Relaxed structures from a DFT study of Mg on Mo's site in free-standing monolayer 2H-MoTe2

They can include metastable forms and reference structures, such as a clean host or a free molecule. Learned potentials proposed many of the starting structures, and made any amorphous part.

A slab (MgMo35Te72, charge +2, net moment 2 μB), relaxed in r2SCAN+rVV10:
108
Lattice="21.2375 0 0 -10.6187 18.3922 0 0 0 20" pbc="T T F"
Te 14.163 2.042 8.2
Te 17.728 2.014 8.218
Te 3.587 2.069 8.201
Te 7.114 2.055 8.206
Te 10.632 2.056 8.192
Te 0.055 2.158 8.239
Te 5.335 5.133 8.206
Te 8.867 5.121 8.198
Te 12.401 5.114 8.209
Te 15.937 5.101 8.208
Te -1.76 5.154 8.151
Te 1.798 5.176 8.158
Te -3.546 8.17 8.212
Te 0.003 8.18 8.219
Te 3.552 8.187 8.195
Te 7.096 8.182 8.192
Te 10.628 8.186 8.209
Te 14.156 8.175 8.182
Te -5.314 11.234 8.211
Te -1.772 11.236 8.19
Te 1.757 11.235 8.195
Te 5.296 11.22 8.203
Te 8.851 11.249 8.2
Te 12.385 11.255 8.207
Te 6.994 14.235 8.159
Te -7.032 14.289 8.155
Te -3.529 14.302 8.217
Te -0.01 14.294 8.195
Te 3.505 14.285 8.208
Te 10.609 14.356 8.221
Te 5.202 17.334 8.157
Te 8.631 17.253 8.169
Te -8.703 17.359 8.217
Te -5.23 17.361 8.161
Te -1.75 17.373 8.194
Te 1.745 17.369 8.203
Mo 3.723 0.021 9.999
Mo 10.614 0.021 10
Mo 5.347 3.087 9.999
Mo 8.88 3.079 10
Mo 12.4 3.057 10
Mo 15.94 3.051 10
Mo -1.795 3.199 9.999
Mo 1.881 3.212 9.999
Mo -3.511 6.105 10
Mo 0.003 6.104 10
Mo 10.629 6.139 10
Mo 14.177 6.15 10
Mo 3.546 6.156 10
Mo 7.105 6.153 10
Mo -1.778 9.209 10
Mo 1.787 9.203 10
Mo 5.325 9.182 10
Mo 8.847 9.214 10
Mo 12.413 9.206 10
Mo 15.901 9.18 10
Mo -3.53 12.246 10
Mo 3.521 12.242 10
Mo -7.085 12.294 10
Mo -0.012 12.253 10
Mo 7.064 12.251 10
Mo 10.612 12.284 10
Mo 8.699 15.198 9.999
Mo -8.74 15.254 9.999
Mo -5.322 15.34 10
Mo -1.754 15.336 10
Mo 1.744 15.32 10
Mo 5.285 15.315 10
Mo 6.882 18.336 10
Mg 10.492 18.275 9.997
Mo -3.509 18.387 10
Mo 3.521 18.386 10
Te 14.163 2.043 11.8
Te 17.728 2.014 11.782
Te 3.587 2.069 11.798
Te 7.114 2.055 11.793
Te 10.632 2.056 11.808
Te 0.055 2.156 11.758
Te 5.335 5.133 11.793
Te 8.867 5.121 11.801
Te 12.401 5.114 11.791
Te 15.937 5.101 11.792
Te -1.759 5.153 11.849
Te 1.798 5.176 11.841
Te -3.546 8.17 11.788
Te 0.003 8.18 11.781
Te 3.552 8.187 11.805
Te 7.096 8.182 11.807
Te 10.628 8.186 11.791
Te 14.156 8.175 11.818
Te -5.314 11.235 11.789
Te -1.772 11.237 11.81
Te 1.757 11.235 11.805
Te 5.296 11.22 11.797
Te 8.851 11.249 11.8
Te 12.385 11.255 11.793
Te 6.994 14.235 11.841
Te -7.033 14.29 11.844
Te -3.53 14.302 11.783
Te -0.01 14.294 11.805
Te 3.505 14.285 11.792
Te 10.61 14.356 11.777
Te 5.202 17.334 11.842
Te 8.633 17.254 11.827
Te -8.705 17.361 11.78
Te -5.23 17.361 11.838
Te -1.75 17.374 11.805
Te 1.745 17.369 11.797

A slab (MgMo35Te72, charge +2), relaxed in r2SCAN+rVV10:
108
Lattice="21.2375 0 0 -10.6187 18.3922 0 0 0 20" pbc="T T F"
Te 3.52 2.037 8.208
Te 7.084 2.048 8.206
Te 14.158 2.049 8.201
Te 17.718 2.028 8.209
Te 10.62 2.054 8.188
Te -0.008 2.226 8.18
Te 5.316 5.11 8.202
Te 8.852 5.11 8.207
Te 12.39 5.111 8.206
Te 15.927 5.11 8.205
Te -1.79 5.194 8.165
Te 1.787 5.183 8.165
Te -3.549 8.188 8.204
Te 0.002 8.196 8.212
Te 3.553 8.189 8.203
Te 7.089 8.172 8.189
Te 10.62 8.175 8.206
Te 14.152 8.171 8.189
Te -5.303 11.225 8.203
Te -1.763 11.243 8.195
Te 1.768 11.244 8.195
Te 5.307 11.226 8.204
Te 8.852 11.238 8.206
Te 12.388 11.239 8.202
Te 7.021 14.244 8.165
Te -7.023 14.258 8.165
Te -3.52 14.297 8.212
Te 0.002 14.302 8.194
Te 3.524 14.297 8.212
Te 10.625 14.331 8.208
Te -8.682 17.289 8.177
Te 5.244 17.35 8.166
Te 8.695 17.27 8.179
Te -5.224 17.351 8.165
Te -1.752 17.375 8.205
Te 1.755 17.375 8.202
Mg 0.004 0.004 9.972
Mo 7.091 -0.001 10.004
Mo 10.621 0.029 10.001
Mo 14.151 -0.001 9.997
Mo 5.305 3.064 10
Mo 8.858 3.058 10.001
Mo 12.384 3.058 10
Mo 15.936 3.062 10
Mo -1.817 3.216 9.987
Mo 1.823 3.217 10.008
Mo -3.54 6.142 10.003
Mo 0.002 6.134 10.001
Mo 3.545 6.141 9.998
Mo 7.076 6.143 10.001
Mo 10.621 6.133 10.001
Mo 14.164 6.142 10.001
Mo -1.778 9.212 10.001
Mo 1.781 9.213 10.001
Mo 5.336 9.185 10.001
Mo 8.84 9.196 10.002
Mo 12.401 9.197 10
Mo 15.907 9.184 10.001
Mo -3.53 12.247 10.001
Mo 3.534 12.246 10.001
Mo -7.071 12.256 9.999
Mo 0.003 12.263 10.001
Mo 7.074 12.255 10.005
Mo 10.622 12.271 10.001
Mo -8.743 15.212 10.008
Mo 8.747 15.212 9.988
Mo -5.306 15.328 9.999
Mo -1.749 15.329 10.001
Mo 1.753 15.329 10
Mo 5.311 15.328 9.999
Mo -6.923 18.363 9.988
Mo 6.927 18.361 10.01
Te 3.522 2.029 11.789
Te 7.082 2.049 11.799
Te 14.159 2.047 11.795
Te 17.724 2.037 11.789
Te 10.621 2.054 11.814
Te 0.014 2.215 11.804
Te 5.315 5.111 11.797
Te 8.851 5.111 11.795
Te 12.39 5.11 11.795
Te 15.927 5.109 11.798
Te -1.782 5.178 11.833
Te 1.795 5.191 11.835
Te -3.549 8.188 11.799
Te 0.002 8.195 11.789
Te 3.552 8.187 11.797
Te 7.089 8.171 11.814
Te 10.621 8.175 11.796
Te 14.152 8.171 11.813
Te -5.303 11.226 11.798
Te -1.764 11.244 11.806
Te 1.768 11.243 11.807
Te 5.306 11.225 11.8
Te 8.854 11.238 11.799
Te 12.389 11.238 11.797
Te -7.018 14.247 11.834
Te -3.521 14.297 11.789
Te 0.003 14.301 11.807
Te 3.526 14.297 11.788
Te 7.03 14.261 11.833
Te 10.617 14.332 11.79
Te -8.708 17.281 11.8
Te -5.241 17.35 11.834
Te 8.699 17.297 11.806
Te -1.751 17.375 11.799
Te 1.757 17.376 11.797
Te 5.228 17.35 11.835

A slab (MgMo35Te72, charge +2, net moment 4 μB), relaxed in r2SCAN+rVV10:
108
Lattice="21.2375 0 0 -10.6187 18.3922 0 0 0 20" pbc="T T F"
Te -7.002 14.257 8.135
Te 7.008 14.257 8.132
Te 3.55 2.047 8.218
Te 7.092 2.044 8.205
Te 14.149 2.044 8.205
Te 17.691 2.049 8.217
Te 10.62 2.052 8.195
Te 0.002 2.196 8.214
Te 5.32 5.118 8.208
Te 8.853 5.109 8.202
Te 12.388 5.109 8.203
Te 15.921 5.118 8.208
Te -1.777 5.176 8.161
Te 1.781 5.177 8.16
Te -3.546 8.185 8.202
Te 0.003 8.192 8.215
Te 3.55 8.185 8.202
Te 7.087 8.171 8.189
Te 10.621 8.175 8.211
Te 14.154 8.171 8.188
Te -5.304 11.228 8.211
Te -1.761 11.241 8.192
Te 1.767 11.242 8.191
Te 5.309 11.228 8.21
Te 8.85 11.24 8.206
Te 12.392 11.241 8.208
Te -3.518 14.297 8.217
Te 0.002 14.3 8.197
Te 3.523 14.298 8.217
Te 10.623 14.328 8.22
Te -8.696 17.277 8.245
Te -5.231 17.339 8.155
Te 5.236 17.34 8.153
Te -1.75 17.373 8.199
Te 1.754 17.374 8.198
Te 8.705 17.279 8.254
Mg 0.013 0.029 10.003
Mo 10.621 0.016 10.001
Mo 5.326 3.072 10.001
Mo 8.857 3.063 10.001
Mo 12.383 3.063 10.001
Mo 15.914 3.072 10.001
Mo -1.826 3.208 10.001
Mo 1.83 3.21 10.001
Mo -3.532 6.144 10.001
Mo 0.003 6.127 10.001
Mo 3.535 6.144 10.001
Mo 7.089 6.144 10.001
Mo 10.62 6.127 10.001
Mo 14.152 6.145 10.001
Mo -1.78 9.213 10
Mo 1.784 9.214 10
Mo 5.331 9.182 10
Mo 8.835 9.201 10
Mo 12.406 9.2 10
Mo 15.911 9.181 10.001
Mo -3.523 12.245 10.001
Mo 3.529 12.245 10
Mo -7.075 12.285 10.001
Mo 0.003 12.258 10
Mo 7.08 12.286 10
Mo 10.619 12.269 10.001
Mo -8.705 15.164 10.001
Mo 8.71 15.16 10
Mo -5.32 15.322 10.001
Mo -1.749 15.334 10.001
Mo 1.753 15.335 10
Mo 5.327 15.324 10
Mo -6.893 18.372 10.002
Mo -3.523 18.378 10.001
Mo 3.527 18.377 10.001
Mo 6.894 18.374 10.001
Te 8.703 17.278 11.749
Te 3.55 2.048 11.785
Te 7.092 2.044 11.797
Te 14.149 2.043 11.796
Te 17.691 2.049 11.786
Te 10.62 2.052 11.806
Te 0.002 2.197 11.789
Te 5.32 5.118 11.794
Te 8.853 5.109 11.799
Te 12.387 5.109 11.799
Te 15.921 5.119 11.794
Te -1.777 5.177 11.841
Te 1.781 5.177 11.842
Te -3.546 8.186 11.799
Te 0.003 8.193 11.786
Te 3.55 8.186 11.799
Te 7.087 8.171 11.812
Te 10.621 8.175 11.79
Te 14.154 8.171 11.813
Te -5.304 11.227 11.79
Te -1.761 11.241 11.809
Te 1.767 11.242 11.809
Te 5.309 11.228 11.79
Te 8.849 11.24 11.794
Te 12.391 11.241 11.794
Te -3.517 14.296 11.785
Te 0.003 14.3 11.804
Te 3.523 14.298 11.783
Te 10.622 14.328 11.782
Te -8.696 17.277 11.759
Te -5.231 17.339 11.848
Te 5.235 17.339 11.848
Te -1.75 17.373 11.803
Te 1.754 17.373 11.802
Te -7.002 14.256 11.867
Te 7.007 14.256 11.868

A slab (MgMo35Te72, net moment 4 μB), relaxed in r2SCAN+rVV10:
108
Lattice="21.2375 0 0 -10.6187 18.3922 0 0 0 20" pbc="T T F"
Te 3.552 2.037 8.228
Te 7.096 2.048 8.205
Te 14.145 2.049 8.205
Te 17.688 2.038 8.226
Te 10.621 2.052 8.202
Te 5.313 5.12 8.21
Te 8.852 5.12 8.208
Te 12.389 5.12 8.208
Te 15.927 5.12 8.211
Te -1.771 5.168 8.152
Te 1.774 5.167 8.151
Te -3.544 8.182 8.205
Te 0.002 8.182 8.22
Te 3.547 8.182 8.204
Te 7.087 8.184 8.201
Te 10.621 8.188 8.208
Te 14.154 8.184 8.201
Te -5.295 11.229 8.202
Te -1.762 11.236 8.199
Te 1.765 11.236 8.199
Te 5.298 11.23 8.201
Te 8.85 11.255 8.208
Te 12.392 11.254 8.207
Te -7.018 14.269 8.179
Te -3.513 14.29 8.21
Te 0.002 14.294 8.2
Te 3.517 14.291 8.21
Te 7.022 14.27 8.178
Te 10.621 14.351 8.236
Te -8.667 17.32 8.16
Te -5.213 17.347 8.168
Te 5.217 17.348 8.168
Te 8.671 17.324 8.162
Te -1.745 17.366 8.2
Te 1.748 17.366 8.199
Te -0.003 2.12 8.29
Mo 10.621 0.007 10.001
Mo 5.333 3.075 10
Mo 8.858 3.071 10
Mo 12.383 3.072 10
Mo 15.908 3.076 10
Mo -1.834 3.224 10
Mo 1.832 3.223 9.999
Mo -3.522 6.142 10.001
Mo 0.002 6.115 10
Mo 3.525 6.142 10
Mo 7.082 6.148 10
Mo 10.621 6.144 10.001
Mo 14.158 6.148 10.001
Mo -1.778 9.205 10.001
Mo 1.781 9.205 10.001
Mo 5.316 9.195 10.001
Mo 8.848 9.209 10.001
Mo 12.393 9.209 10.001
Mo 15.925 9.194 10.001
Mo -3.524 12.246 10.001
Mo 3.528 12.246 10.001
Mo -7.053 12.252 10.001
Mo 0.002 12.254 10.001
Mo 7.055 12.253 10
Mo 10.621 12.277 10
Mo -8.733 15.265 9.999
Mo -5.278 15.323 10
Mo -1.749 15.323 10.001
Mo 1.753 15.324 10.001
Mo 5.283 15.324 9.999
Mo 8.735 15.265 9.998
Mg 10.628 18.142 10
Mo -6.904 18.352 9.998
Mo -3.499 18.385 10
Mo 3.501 18.384 10
Mo 6.907 18.356 9.998
Te -0.003 2.12 11.71
Te 3.551 2.036 11.77
Te 7.095 2.049 11.795
Te 14.145 2.048 11.795
Te 17.688 2.037 11.772
Te 10.621 2.052 11.798
Te 5.313 5.119 11.79
Te 8.852 5.12 11.793
Te 12.388 5.12 11.794
Te 15.927 5.119 11.79
Te -1.771 5.167 11.848
Te 1.774 5.166 11.849
Te -3.544 8.182 11.797
Te 0.002 8.181 11.782
Te 3.547 8.182 11.797
Te 7.087 8.184 11.8
Te 10.62 8.188 11.794
Te 14.154 8.184 11.801
Te -5.295 11.229 11.8
Te -1.762 11.236 11.804
Te 1.766 11.236 11.804
Te 5.298 11.23 11.8
Te 8.85 11.255 11.793
Te 12.391 11.255 11.794
Te -7.019 14.27 11.821
Te -3.514 14.291 11.792
Te 0.002 14.294 11.802
Te 3.518 14.292 11.791
Te 7.023 14.27 11.821
Te 10.62 14.353 11.763
Te -8.666 17.321 11.838
Te -5.214 17.348 11.831
Te 5.218 17.348 11.83
Te 8.669 17.323 11.836
Te -1.745 17.366 11.801
Te 1.748 17.366 11.802

A slab (MgMo35Te72, net moment 2 μB), relaxed in r2SCAN+rVV10:
108
Lattice="21.2375 0 0 -10.6187 18.3922 0 0 0 20" pbc="T T F"
Te -7.025 14.272 8.147
Te -5.251 17.342 8.146
Te 7.09 2.04 8.209
Te 10.63 2.046 8.198
Te 14.17 2.037 8.205
Te 17.737 2.021 8.231
Te 3.537 2.054 8.231
Te 0.049 2.225 8.163
Te 5.321 5.121 8.201
Te 8.859 5.106 8.206
Te 12.4 5.104 8.205
Te 15.941 5.104 8.204
Te -1.77 5.18 8.174
Te 1.797 5.209 8.157
Te -3.542 8.192 8.198
Te 0 8.205 8.206
Te 3.548 8.199 8.196
Te 7.088 8.172 8.198
Te 10.628 8.171 8.206
Te 14.163 8.166 8.198
Te -5.304 11.231 8.203
Te -1.769 11.248 8.195
Te 1.76 11.247 8.195
Te 5.294 11.223 8.195
Te 8.846 11.228 8.203
Te 12.398 11.236 8.21
Te 7.009 14.235 8.16
Te -3.532 14.302 8.22
Te -0.005 14.303 8.195
Te 3.515 14.293 8.207
Te 10.61 14.306 8.231
Te 8.711 17.237 8.158
Te 5.247 17.338 8.174
Te -1.758 17.373 8.203
Te 1.754 17.366 8.197
Te -8.779 17.33 8.298
Mo 10.622 0.008 9.998
Mg 21.025 0.119 9.997
Mo 5.331 3.083 9.997
Mo 8.865 3.057 9.998
Mo 12.397 3.058 9.998
Mo 15.941 3.06 9.997
Mo -1.768 3.199 9.995
Mo 1.819 3.252 9.995
Mo 7.087 6.138 9.997
Mo 10.63 6.127 9.998
Mo 14.171 6.129 9.998
Mo -3.534 6.158 9.996
Mo 0.014 6.158 9.995
Mo 3.551 6.168 9.995
Mo -1.776 9.217 9.997
Mo 1.776 9.217 9.996
Mo 5.318 9.194 9.996
Mo 8.849 9.189 9.998
Mo 12.404 9.189 9.999
Mo 15.924 9.192 9.998
Mo -3.535 12.248 9.999
Mo 3.527 12.247 9.997
Mo 7.052 12.235 9.997
Mo 10.616 12.239 9.999
Mo -7.058 12.273 10
Mo -0.005 12.266 9.998
Mo -8.731 15.185 10.001
Mo 8.716 15.196 9.997
Mo -5.323 15.337 10.001
Mo -1.754 15.332 9.999
Mo 1.749 15.325 9.997
Mo 5.294 15.305 9.996
Mo 6.964 18.325 9.995
Mo -6.895 18.362 10
Mo -3.537 18.371 9.999
Mo 3.518 18.375 9.997
Te -8.778 17.331 11.705
Te 7.089 2.041 11.788
Te 10.63 2.046 11.799
Te 14.171 2.037 11.789
Te 17.739 2.02 11.76
Te 3.535 2.058 11.764
Te 0.05 2.228 11.828
Te 5.32 5.122 11.792
Te 8.858 5.107 11.789
Te 12.4 5.104 11.791
Te 15.942 5.104 11.79
Te -1.769 5.179 11.817
Te 1.797 5.208 11.833
Te -3.541 8.19 11.796
Te 0.001 8.203 11.786
Te 3.548 8.198 11.796
Te 7.087 8.172 11.796
Te 10.627 8.17 11.79
Te 14.164 8.166 11.798
Te -5.303 11.23 11.795
Te -1.768 11.247 11.801
Te 1.761 11.246 11.798
Te 5.294 11.223 11.798
Te 8.844 11.227 11.792
Te 12.396 11.236 11.788
Te 7.009 14.235 11.832
Te -3.531 14.302 11.779
Te -0.004 14.302 11.801
Te 3.516 14.292 11.786
Te 10.606 14.306 11.767
Te 8.712 17.237 11.833
Te 5.249 17.339 11.818
Te -1.757 17.373 11.795
Te 1.755 17.365 11.798
Te -7.025 14.271 11.854
Te -5.251 17.343 11.854

A slab (MgMo35Te72), relaxed in r2SCAN+rVV10:
108
Lattice="21.2375 0 0 -10.6187 18.3922 0 0 0 20" pbc="T T F"
Te 3.548 2.05 8.194
Te 7.098 2.048 8.202
Te 10.629 2.047 8.201
Te 14.178 2.039 8.203
Te 0.008 2.234 8.175
Te 5.321 5.109 8.212
Te 8.861 5.111 8.203
Te 12.403 5.104 8.212
Te 15.945 5.099 8.204
Te -1.781 5.214 8.151
Te 1.79 5.172 8.202
Te -3.543 8.194 8.208
Te 0.007 8.208 8.205
Te 3.55 8.192 8.194
Te 7.088 8.173 8.203
Te 10.626 8.169 8.204
Te 14.163 8.168 8.203
Te -5.3 11.234 8.197
Te 1.765 11.245 8.201
Te 5.302 11.226 8.195
Te 8.858 11.235 8.214
Te 12.396 11.227 8.204
Te -1.77 11.251 8.198
Te -7.058 14.269 8.204
Te -3.534 14.304 8.205
Te -0.007 14.303 8.197
Te 3.516 14.286 8.205
Te 7.036 14.26 8.202
Te 10.62 14.3 8.196
Te -8.773 17.328 8.201
Te 5.215 17.331 8.151
Te 8.69 17.271 8.176
Te -5.266 17.374 8.203
Te -1.758 17.368 8.196
Te 1.753 17.367 8.207
Te 17.775 2.001 8.272
Mo 3.605 0.007 10.002
Mo 7.117 0.005 9.999
Mo 10.613 0.007 9.999
Mg 21.17 0.044 10.011
Mo 5.322 3.051 10
Mo 8.864 3.069 9.999
Mo 12.404 3.051 10
Mo 15.939 3.061 10
Mo 1.862 3.156 10.003
Mo -1.724 3.272 10
Mo -3.532 6.146 10.001
Mo 7.093 6.134 10
Mo 10.629 6.128 10
Mo 14.181 6.129 10.001
Mo -0.02 6.169 10
Mo 3.557 6.171 9.999
Mo -1.767 9.219 9.999
Mo 1.783 9.211 9.999
Mo 5.315 9.196 10
Mo 8.856 9.188 10.001
Mo 12.395 9.186 10.002
Mo 15.922 9.202 10.001
Mo -7.062 12.23 10.001
Mo 3.536 12.246 9.999
Mo 7.055 12.23 10.001
Mo -3.536 12.26 10
Mo -0.005 12.267 9.999
Mo 10.64 12.263 10.003
Mo 8.818 15.205 10.004
Mo -5.297 15.323 10.001
Mo -1.764 15.328 9.999
Mo 1.753 15.316 9.999
Mo 5.268 15.33 10
Mo 12.418 15.27 10.004
Mo 6.925 18.252 9.999
Mo 3.532 18.382 9.999
Te 17.775 2.001 11.728
Te 7.098 2.047 11.797
Te 10.629 2.046 11.798
Te 14.178 2.038 11.796
Te 3.551 2.051 11.808
Te 0.008 2.238 11.835
Te 5.321 5.109 11.787
Te 8.86 5.11 11.796
Te 12.403 5.103 11.789
Te 15.945 5.098 11.797
Te -1.78 5.213 11.849
Te 1.791 5.175 11.799
Te -3.542 8.194 11.792
Te 0.007 8.208 11.794
Te 3.55 8.193 11.804
Te 7.087 8.172 11.797
Te 10.625 8.168 11.798
Te 14.164 8.168 11.799
Te -5.298 11.234 11.804
Te 1.765 11.245 11.797
Te 5.3 11.225 11.805
Te 8.856 11.234 11.789
Te 12.398 11.226 11.8
Te -1.769 11.251 11.8
Te -7.056 14.268 11.8
Te -3.532 14.304 11.794
Te -0.007 14.303 11.8
Te 3.515 14.286 11.793
Te 7.033 14.258 11.8
Te 10.62 14.298 11.811
Te -8.763 17.324 11.811
Te 5.217 17.331 11.849
Te 8.687 17.27 11.834
Te -5.264 17.374 11.798
Te -1.757 17.368 11.802
Te 1.753 17.367 11.79

A slab (MgMo35Te72, charge +1, net moment 1 μB), relaxed in r2SCAN+rVV10:
108
Lattice="21.2375 0 0 -10.6187 18.3922 0 0 0 20" pbc="T T F"
Te 8.629 17.243 8.137
Te 14.168 2.042 8.207
Te 17.73 2.004 8.236
Te 0.066 2.138 8.228
Te 3.594 2.075 8.199
Te 7.114 2.055 8.206
Te 10.635 2.054 8.196
Te -1.759 5.149 8.161
Te 5.336 5.134 8.206
Te 8.87 5.121 8.205
Te 12.405 5.113 8.208
Te 15.943 5.104 8.205
Te 1.796 5.17 8.166
Te -3.541 8.174 8.208
Te 0.002 8.181 8.215
Te 3.55 8.186 8.201
Te 7.096 8.183 8.196
Te 10.631 8.185 8.207
Te 14.162 8.176 8.197
Te -5.31 11.238 8.206
Te -1.773 11.238 8.197
Te 1.756 11.234 8.197
Te 5.292 11.219 8.2
Te 8.852 11.247 8.208
Te 12.393 11.252 8.205
Te 6.996 14.237 8.168
Te -7.045 14.297 8.168
Te -3.535 14.304 8.215
Te -0.013 14.296 8.197
Te 3.504 14.284 8.211
Te 10.601 14.345 8.231
Te 5.207 17.331 8.163
Te -8.74 17.385 8.221
Te -5.246 17.365 8.167
Te -1.756 17.373 8.2
Te 1.744 17.366 8.201
Mo 3.703 0.034 10
Mo 7.102 -0.001 10
Mo 10.617 0.017 10
Mo 5.351 3.089 10
Mo 8.879 3.074 10
Mo 12.399 3.062 10
Mo 15.942 3.064 10
Mo -1.756 3.184 10
Mo 1.885 3.196 10
Mo -3.517 6.12 10.001
Mo 0.008 6.117 10
Mo 10.636 6.141 10
Mo 14.179 6.139 10
Mo 3.549 6.151 10
Mo 7.101 6.151 10
Mo -1.775 9.205 10
Mo 1.779 9.202 10
Mo 5.323 9.187 10
Mo 8.853 9.204 10
Mo 12.405 9.206 10
Mo 15.92 9.192 10
Mo 3.521 12.237 10.001
Mo 7.051 12.242 10.001
Mo -7.075 12.282 10
Mo -3.536 12.252 10
Mo -0.009 12.257 10
Mo 10.626 12.273 10.001
Mo 8.706 15.213 10.001
Mo -8.755 15.283 10.001
Mo -5.317 15.343 10
Mo -1.76 15.331 10
Mo 1.739 15.321 10
Mo 5.28 15.313 10.001
Mo 6.905 18.313 10.001
Mg 10.429 18.273 9.999
Mo 3.514 18.377 10
Te 14.168 2.042 11.794
Te 17.73 2.004 11.765
Te 0.067 2.135 11.772
Te 3.594 2.075 11.802
Te 7.114 2.055 11.794
Te 10.635 2.054 11.805
Te -1.758 5.149 11.84
Te 5.336 5.133 11.795
Te 8.87 5.121 11.796
Te 12.405 5.113 11.792
Te 15.943 5.104 11.796
Te 1.796 5.17 11.835
Te -3.541 8.175 11.792
Te 0.002 8.181 11.786
Te 3.55 8.185 11.8
Te 7.096 8.183 11.804
Te 10.631 8.185 11.794
Te 14.162 8.176 11.804
Te -5.309 11.238 11.794
Te -1.773 11.238 11.804
Te 1.755 11.234 11.803
Te 5.292 11.219 11.801
Te 8.852 11.246 11.793
Te 12.393 11.252 11.796
Te 6.996 14.237 11.833
Te -7.044 14.297 11.833
Te -3.534 14.304 11.786
Te -0.013 14.296 11.804
Te 3.503 14.284 11.79
Te 10.601 14.345 11.77
Te 5.207 17.331 11.838
Te -8.741 17.386 11.779
Te -5.246 17.365 11.833
Te -1.755 17.373 11.8
Te 1.744 17.366 11.799
Te 8.63 17.244 11.863

A slab (MgMo35Te72, charge +1, net moment 3 μB), relaxed in r2SCAN+rVV10:
108
Lattice="21.2375 0 0 -10.6187 18.3922 0 0 0 20" pbc="T T F"
Te 7.099 2.046 8.209
Te 10.635 2.047 8.194
Te 14.182 2.035 8.204
Te 17.767 2.005 8.244
Te 3.559 2.068 8.209
Te 0.058 2.241 8.174
Te 5.328 5.124 8.204
Te 8.865 5.107 8.203
Te 12.407 5.1 8.21
Te 15.949 5.095 8.204
Te -1.767 5.19 8.162
Te 1.804 5.205 8.171
Te -3.543 8.188 8.208
Te 0.003 8.204 8.21
Te 3.552 8.199 8.195
Te 7.091 8.169 8.2
Te 10.63 8.164 8.203
Te 14.165 8.162 8.194
Te -5.309 11.234 8.202
Te 1.76 11.247 8.2
Te 5.295 11.219 8.195
Te 8.847 11.218 8.204
Te 12.398 11.224 8.209
Te -1.773 11.25 8.195
Te 7.014 14.23 8.172
Te -7.051 14.284 8.163
Te -3.542 14.308 8.22
Te -0.009 14.304 8.195
Te 3.516 14.289 8.209
Te 10.609 14.279 8.209
Te 8.706 17.224 8.172
Te 5.24 17.33 8.163
Te -5.273 17.359 8.162
Te -1.763 17.375 8.202
Te 1.757 17.368 8.207
Te -8.8 17.347 8.264
Mo 3.675 0.008 10
Mo 10.617 0.016 10
Mg 21.045 0.109 10
Mo 12.406 3.046 10
Mo 5.334 3.08 10
Mo 8.876 3.063 10
Mo 15.955 3.051 10
Mo -1.742 3.227 10
Mo 1.862 3.228 10
Mo -3.523 6.135 10
Mo 7.096 6.134 10
Mo 10.633 6.125 10
Mo 14.185 6.128 10
Mo 0.004 6.151 10
Mo 3.559 6.173 10
Mo -1.773 9.22 10
Mo 1.782 9.213 10
Mo 5.319 9.192 10
Mo 8.856 9.183 10
Mo 12.406 9.177 10
Mo 15.915 9.192 10
Mo 3.532 12.245 10
Mo 7.053 12.224 10
Mo 10.619 12.236 10
Mo -7.068 12.27 10
Mo -3.54 12.251 10
Mo -0.01 12.268 10
Mo 8.756 15.169 10
Mo 12.448 15.211 10
Mo -5.336 15.344 10
Mo -1.76 15.335 10
Mo 1.749 15.32 10
Mo 5.293 15.315 10
Mo 6.954 18.29 10
Mo -3.539 18.381 10
Mo 3.543 18.379 10
Te -8.8 17.346 11.736
Te 7.1 2.046 11.791
Te 10.635 2.047 11.805
Te 14.182 2.036 11.796
Te 17.766 2.006 11.756
Te 3.56 2.068 11.791
Te 0.058 2.241 11.827
Te 5.329 5.124 11.796
Te 8.865 5.107 11.796
Te 12.407 5.1 11.789
Te 15.948 5.095 11.795
Te -1.767 5.19 11.838
Te 1.804 5.205 11.83
Te -3.543 8.188 11.792
Te 0.003 8.204 11.79
Te 3.552 8.199 11.805
Te 7.091 8.169 11.799
Te 10.63 8.164 11.796
Te 14.165 8.162 11.806
Te -5.309 11.234 11.797
Te 1.76 11.247 11.8
Te 5.295 11.219 11.805
Te 8.847 11.218 11.796
Te 12.398 11.224 11.791
Te -1.773 11.25 11.805
Te 7.014 14.23 11.828
Te -7.051 14.284 11.837
Te -3.542 14.308 11.78
Te -0.009 14.304 11.805
Te 3.516 14.289 11.791
Te 10.609 14.279 11.791
Te 8.706 17.225 11.828
Te 5.24 17.33 11.837
Te -5.273 17.359 11.838
Te -1.763 17.375 11.797
Te 1.757 17.368 11.792
